Monoclinic La2SeSO6Cl2 from first principles

La2SeSO6Cl2 was modelled from LaSeO3F (P21/m; itself a constructed crystal) by replacing F by Cl, then replacing 50% of the Se by S in an ordered pattern.

Structure relaxed by r2SCAN in our DFT code. Also run on that structure: the hybrid HSE06 (VASP). Relaxed separately: PBEsol (our DFT code).

Computing times, on virtual CPUs of a shared AMD EPYC server
Method | k-points | One run
r2SCAN (our DFT code) | 4×3×4 | 90 s on 1 CPU
PBEsol (our DFT code) | 4×3×4 | 48 s on 1 CPU
mTASK (VASP) | 4×3×4 | not given
r2SCAN+D3(BJ)-ATM (our DFT code) | 4×3×4 | 51 s on 1 CPU
HSE06 (VASP) | 2×2×2 | not given
DD-r2SCANH (our DFT code) | 2×2×2 | 78 s on 1 CPU
HSE06+BSE (VASP) | 4×3×4 | not given
One run is the wall time to compute the 12-atom cell from scratch, at fixed geometry with those k-points, plus any analysis of its bands, orbitals and charges, which differs between methods. One run of DD-r2SCANH (our DFT code) leaves out the run for its permittivity. The time of a method with +BSE in its name includes its semilocal bands and screening, but not the run whose gap it borrows.

The formation energy's elemental references include the S8 molecule.

Property | Method and value
Band gap (eV) | r2SCAN gives 4.35, HSE06 gives 5.59, PBEsol gives 3.90
Formation energy (eV/atom) | r2SCAN gives −2.289, PBEsol gives −2.159
Volume per atom (Å³) | r2SCAN gives 23.15, PBEsol gives 22.66
Mean static permittivity | r2SCAN gives 8.7, PBEsol gives 9.4
Bulk modulus (GPa) | PBEsol gives 40
Long-wavelength refractive index | r2SCAN gives 1.68, PBEsol gives 1.74

In r2SCAN the gap is direct. The hybrid DD-r2SCANH in our DFT code disagrees on the band gap, giving 7.44 eV.

At 0 K, r2SCAN finds no imaginary vibration at the zone centre, though the machine-learned potential MACE-MPA-0+D3(BJ) finds a vibration that is very soft or unstable.

The crystal is monoclinic (Pm). Its primitive cell in extended XYZ format, in Å:
12
Lattice="5.6736 0 0.3322 0 7.295 0 -0.8263 0 6.6645" pbc="T T T"
O -0.373 5.471 3.38
O 5.177 1.824 3.7
O 0.249 0.569 1.176
O 4.631 6.655 5.743
O 4.631 4.288 5.743
O 0.249 3.079 1.176
Cl 2.856 5.471 1.292
Cl 1.923 1.824 5.742
S 4.247 5.471 4.794
Se 0.737 1.824 2.244
La 0.031 5.471 1.012
La 4.726 1.824 5.979